Relaxed surfaces of Na3Ti8B18 (P-6m2)

Miller indices refer to the conventional cell with roughly a = 3.0 Å, c = 36.3 Å. A slab's termination, or an adsorbate's site, needn't be the most stable one. Unless it was free, the lattice is the bulk crystal's, which may come from another functional.

A (10-11) slab (72 B, 12 Na and 32 Ti atoms), relaxed in r2SCAN+rVV10 with the first 53 atoms held:
116
Lattice="3.0367 0 0 1.5184 36.4041 0 0 0 27.8063" pbc="T T F"
Na 3.037 21.028 11.634
B 1.518 32.698 11.6
B 1.518 9.158 11.653
B 1.518 35.897 11.832
B 1.518 12.319 11.882
Ti 3.037 24.633 11.895
B 3.037 2.693 12.064
Ti 3.037 27.832 12.127
B 3.037 5.892 12.295
Na 1.518 17.664 12.269
Ti 3.037 31.037 12.359
B 3.037 9.095 12.527
Ti 3.037 34.233 12.59
B 1.518 23.008 12.656
Ti 1.518 1.031 12.822
B 3.037 12.256 12.756
B 1.518 26.17 12.885
Ti 1.518 4.228 13.054
B 1.518 29.372 13.117
Ti 1.518 7.432 13.286
B 1.518 32.571 13.349
Ti 1.518 10.631 13.517
B 3.037 22.945 13.53
B 1.518 35.771 13.58
B 3.037 2.566 13.812
Na 1.518 14.236 13.779
B 3.037 26.106 13.759
B 3.037 5.765 14.044
B 3.037 29.309 13.991
B 3.037 32.508 14.223
B 3.037 8.968 14.276
Na 1.518 20.838 14.257
B 3.037 12.129 14.505
Ti 1.518 24.443 14.518
B 3.037 35.707 14.455
B 1.518 2.503 14.687
Ti 1.518 27.642 14.75
B 1.518 5.702 14.918
Na 3.037 17.474 14.892
Ti 1.518 30.847 14.982
B 1.518 8.905 15.15
Ti 1.518 34.043 15.213
B 3.037 22.818 15.279
Ti 3.037 0.841 15.445
B 1.518 12.066 15.379
B 3.037 25.98 15.508
Ti 3.037 4.038 15.677
B 3.037 29.182 15.74
Ti 3.037 7.242 15.909
B 3.037 32.381 15.972
Ti 3.037 10.441 16.14
B 1.518 22.755 16.153
B 3.037 35.581 16.204
B 1.518 23.4 7.697
B 3.037 23.427 8.157
B 1.518 32.885 8.38
B 1.518 36.132 8.593
Na 1.518 21.122 8.693
B 3.037 2.971 8.849
B 3.037 32.797 8.91
Na 3.037 17.788 9.09
B 3.037 36.092 9.145
B 1.518 2.983 9.387
Ti 1.518 24.862 9.393
B 3.037 12.481 9.56
Ti 1.518 28.017 9.659
Ti 1.518 31.182 9.816
B 1.518 12.38 10.012
B 3.037 23.199 10.011
Ti 1.518 34.399 9.991
Ti 3.037 1.242 10.226
B 3.037 26.404 10.258
Ti 3.037 4.45 10.514
B 3.037 29.533 10.489
B 3.037 32.736 10.721
Ti 3.037 7.615 10.822
Na 3.037 14.592 10.881
B 1.518 23.118 10.886
B 3.037 35.962 10.947
Ti 3.037 10.776 11.012
B 1.518 26.3 11.139
B 1.518 2.783 11.188
B 1.518 5.989 11.419
B 1.518 29.491 11.369
B 1.518 2.364 16.44
B 1.518 25.891 16.395
Na 3.037 14.087 16.568
B 1.518 29.145 16.624
B 1.518 5.561 16.677
B 1.518 8.787 16.914
B 1.518 32.354 16.855
B 1.518 11.955 17.147
Ti 3.037 24.185 17.055
B 1.518 35.515 17.09
B 3.037 2.27 17.316
Na 3.037 20.889 17.421
Ti 3.037 27.457 17.352
Ti 3.037 30.694 17.529
B 3.037 5.476 17.552
Ti 3.037 33.88 17.696
B 3.037 8.725 17.795
Ti 1.518 0.639 17.929
B 3.037 11.806 17.974
Ti 1.518 3.812 18.225
B 1.518 25.707 18.202
Na 1.518 17.163 18.279
B 1.518 29.075 18.431
Ti 1.518 7.039 18.515
Ti 1.518 10.304 18.691
B 3.037 25.72 18.729
B 3.037 28.978 18.959
B 3.037 5.283 19.35
B 3.037 8.642 19.611
Na 1.518 13.418 19.561
B 1.518 5.304 19.887
B 1.518 8.553 20.133

A (10-10) slab (72 B, 12 Na and 32 Ti atoms), relaxed in r2SCAN+rVV10 with the first 58 atoms held:
116
Lattice="3.0367 0 0 0 36.309 0 0 0 26.2162" pbc="T T F"
B 1.518 0 10.917
B 1.518 3.208 10.917
B 1.518 6.415 10.917
B 1.518 9.626 10.917
B 1.518 12.796 10.917
B 1.518 23.513 10.917
B 1.518 26.683 10.917
B 1.518 29.894 10.917
B 1.518 33.101 10.917
Ti 0 1.605 11.793
Ti 0 4.81 11.793
Ti 0 8.023 11.793
Ti 0 11.231 11.793
Na 0 14.845 11.793
Na 0 21.464 11.793
Ti 0 25.078 11.793
Ti 0 28.286 11.793
Ti 0 31.499 11.793
Ti 0 34.704 11.793
B 1.518 0 12.67
B 1.518 3.208 12.67
B 1.518 6.415 12.67
B 1.518 9.626 12.67
B 1.518 12.796 12.67
Na 1.518 18.154 12.67
B 1.518 23.513 12.67
B 1.518 26.683 12.67
B 1.518 29.894 12.67
B 1.518 33.101 12.67
B 0 0 13.546
B 0 3.208 13.546
B 0 6.415 13.546
B 0 9.626 13.546
B 0 12.796 13.546
B 0 23.513 13.546
B 0 26.683 13.546
B 0 29.894 13.546
B 0 33.101 13.546
Ti 1.518 1.605 14.423
Ti 1.518 4.81 14.423
Ti 1.518 8.023 14.423
Ti 1.518 11.231 14.423
Na 1.518 14.845 14.423
Na 1.518 21.464 14.423
Ti 1.518 25.078 14.423
Ti 1.518 28.286 14.423
Ti 1.518 31.499 14.423
Ti 1.518 34.704 14.423
B 0 0 15.3
B 0 3.208 15.3
B 0 6.415 15.3
B 0 9.626 15.3
B 0 12.796 15.3
Na 0 18.154 15.3
B 0 23.513 15.3
B 0 26.683 15.3
B 0 29.894 15.3
B 0 33.101 15.3
B 1.518 0 7.676
B 1.518 3.226 7.674
B 1.518 6.461 7.693
B 1.518 12.764 7.701
B 1.518 23.545 7.701
B 1.518 29.848 7.693
B 1.518 33.083 7.674
B 0 0 8.228
B 0 3.219 8.227
B 0 6.505 8.227
B 0 12.71 8.162
B 0 23.599 8.162
B 0 29.804 8.227
B 0 33.09 8.227
Na 1.518 14.939 8.883
Na 1.518 21.37 8.883
Ti 1.518 1.611 9.206
Ti 1.518 4.841 9.195
Ti 1.518 31.468 9.195
Ti 1.518 34.698 9.206
Ti 1.518 8.051 9.254
Ti 1.518 11.184 9.285
Ti 1.518 25.125 9.285
Ti 1.518 28.258 9.254
Na 0 18.154 9.555
B 0 0 10.032
B 0 3.213 10.032
B 0 6.437 10.034
B 0 12.794 10.027
B 0 23.515 10.027
B 0 29.872 10.034
B 0 33.096 10.032
B 0 9.613 10.053
B 0 26.696 10.053
B 1.518 12.715 16.145
B 1.518 23.594 16.145
B 1.518 0 16.198
B 1.518 3.197 16.193
B 1.518 6.377 16.191
B 1.518 9.614 16.186
B 1.518 26.695 16.186
B 1.518 29.932 16.191
B 1.518 33.112 16.193
Ti 0 1.605 16.924
Ti 0 4.792 16.912
Ti 0 31.517 16.912
Ti 0 34.704 16.924
Ti 0 8.013 16.978
Ti 0 11.253 16.974
Ti 0 25.056 16.974
Ti 0 28.296 16.978
Na 0 14.502 17.562
Na 0 21.807 17.562
B 1.518 9.607 18.001
B 1.518 26.702 18.001
B 0 9.615 18.519
Na 1.518 18.154 18.495
B 0 26.694 18.519
